Relaxed surfaces of RbGaNi2O6 (C2/m)

Miller indices refer to the conventional cell with roughly a = 4.9 Å, b = 8.5 Å, c = 6.9 Å, beta = 104.4°. A slab's termination, or an adsorbate's site, needn't be the most stable one. Unless it was free, the lattice is the bulk crystal's, which may come from another functional.

A (001) slab (4 Ga, 8 Ni, 24 O and 4 Rb atoms), relaxed in r2SCAN+U:
40
Lattice="4.9072 0 0 0 8.472 0 0 0 29.3908" pbc="T T F"
Rb 0.828 4.236 8.265
O 4.8 0 10.308
O 2.483 1.511 10.325
O 2.483 6.961 10.325
O 0.037 2.784 10.363
O 2.4 4.236 10.389
O 0.037 5.688 10.363
Ga 1.624 0 11.222
Ni 4.079 1.41 11.3
Ni 1.634 2.817 11.348
Ni 1.634 5.655 11.348
Ni 4.079 7.062 11.3
Ga 4.09 4.236 11.412
O 3.326 0 12.249
O 0.772 1.453 12.278
O 3.227 2.736 12.328
O 0.895 4.236 12.346
O 3.227 5.736 12.328
O 0.772 7.019 12.278
Rb 4.891 0 14.651
Rb 2.466 4.236 14.74
O 1.554 0 17.045
O 4.13 1.5 17.063
O 1.678 2.783 17.113
O 4.031 4.236 17.141
O 1.678 5.689 17.113
O 4.13 6.972 17.063
Ga 3.266 0 17.979
Ni 0.815 1.419 18.043
Ni 0.815 7.053 18.043
Ni 3.278 2.826 18.09
Ni 3.278 5.646 18.09
Ga 0.826 4.236 18.169
O 0.05 0 19.002
O 2.413 1.452 19.028
O 2.413 7.02 19.028
O 4.874 2.725 19.066
O 2.557 4.236 19.083
O 4.874 5.747 19.066
Rb 1.622 0 21.126

A (001) slab (2 Ga, 4 Ni, 12 O and 2 Rb atoms), relaxed in r2SCAN+U with the first 7 atoms held:
20
Lattice="4.8953 0 0 2.4357 4.2463 0 0 0 26.9987" pbc="T T F"
Rb 2.437 4.245 12.303
O 1.67 0.065 14.695
O 4.114 1.349 14.701
O 6.444 2.83 14.695
Ni 0.815 1.414 15.676
Ga 3.257 2.829 15.676
Ni 5.699 4.243 15.676
O 2.358 1.383 8.093
O 4.958 2.889 8.093
O 2.506 4.125 8.099
Ga 4.092 1.386 8.949
Ni 1.642 2.796 9.062
Ni 4.088 4.213 9.062
O 0.883 1.383 10.028
O 3.252 2.837 10.027
O 5.692 4.168 10.028
O 4.869 0.044 16.671
O 2.407 1.357 16.682
O 4.956 2.833 16.682
Rb 4.077 1.413 18.753

A (001) slab (8 Ga, 16 Ni, 48 O and 8 Rb atoms), relaxed in r2SCAN+U:
80
Lattice="8.4926 0 0 -0.0274 9.7905 0 0 0 29.3908" pbc="T T F"
Rb 5.695 1.546 8.238
Rb 1.415 5.789 8.187
O 2.846 0.092 10.338
O 1.345 2.421 10.336
O 7.074 2.52 10.348
O 5.579 4.847 10.333
O 0.07 4.864 10.343
O 2.811 4.978 10.346
O 4.297 7.305 10.333
O 7.066 7.426 10.333
O 4.312 2.412 10.351
O 1.333 7.302 10.352
O 0.035 9.759 10.351
O 5.581 9.762 10.356
Ni 1.422 0.822 11.31
Ni 4.249 0.815 11.336
Ni 0.002 3.265 11.319
Ga 2.821 3.263 11.308
Ni 5.66 3.272 11.332
Ni 4.236 5.716 11.311
Ga 7.058 5.718 11.284
Ni -0.023 8.163 11.32
Ga 2.817 8.173 11.298
Ni 5.645 8.156 11.31
Ga 7.09 0.815 11.367
Ni 1.405 5.717 11.354
O 2.834 1.56 12.3
O 0.079 1.682 12.307
O 5.605 1.673 12.317
O 7.073 4.018 12.294
O 1.344 4.112 12.308
O 4.303 4.121 12.296
O 2.826 6.463 12.305
O 0.043 6.563 12.307
O 5.582 6.565 12.279
O 7.062 8.886 12.308
O 1.337 9.018 12.287
O 4.295 9.009 12.3
Rb 4.209 2.463 14.692
Rb 8.457 4.89 14.699
Rb 4.251 7.346 14.692
Rb 0.006 9.773 14.699
O 4.164 0.763 17.084
O 7.131 0.773 17.073
O 1.409 0.886 17.091
O 2.879 3.218 17.104
O 8.413 3.227 17.09
O 5.646 3.35 17.083
O 4.173 5.673 17.084
O 7.126 5.671 17.111
O 1.39 5.773 17.085
O 2.871 8.124 17.083
O 8.405 8.116 17.094
O 5.635 8.218 17.097
Ga 5.645 1.631 18.024
Ni 2.811 6.519 18.037
Ni 2.821 1.623 18.081
Ni 8.486 1.63 18.055
Ga 1.398 4.063 18.093
Ni 4.238 4.073 18.071
Ni 7.063 4.08 18.081
Ga 5.65 6.519 18.107
Ni 8.472 6.52 18.079
Ga 1.394 8.973 18.083
Ni 4.214 8.971 18.072
Ni 7.048 8.964 18.059
O 8.423 0.033 19.039
O 4.18 2.477 19.04
O 7.127 2.474 19.035
O 2.882 4.934 19.039
O 1.405 7.258 19.045
O 4.145 7.372 19.048
O 5.634 9.716 19.042
O 2.898 0.025 19.054
O 1.396 2.354 19.053
O 5.642 4.81 19.058
O 8.411 4.931 19.058
O 7.129 7.389 19.058
Rb 7.041 0.899 21.153
Rb 2.8 6.447 21.204
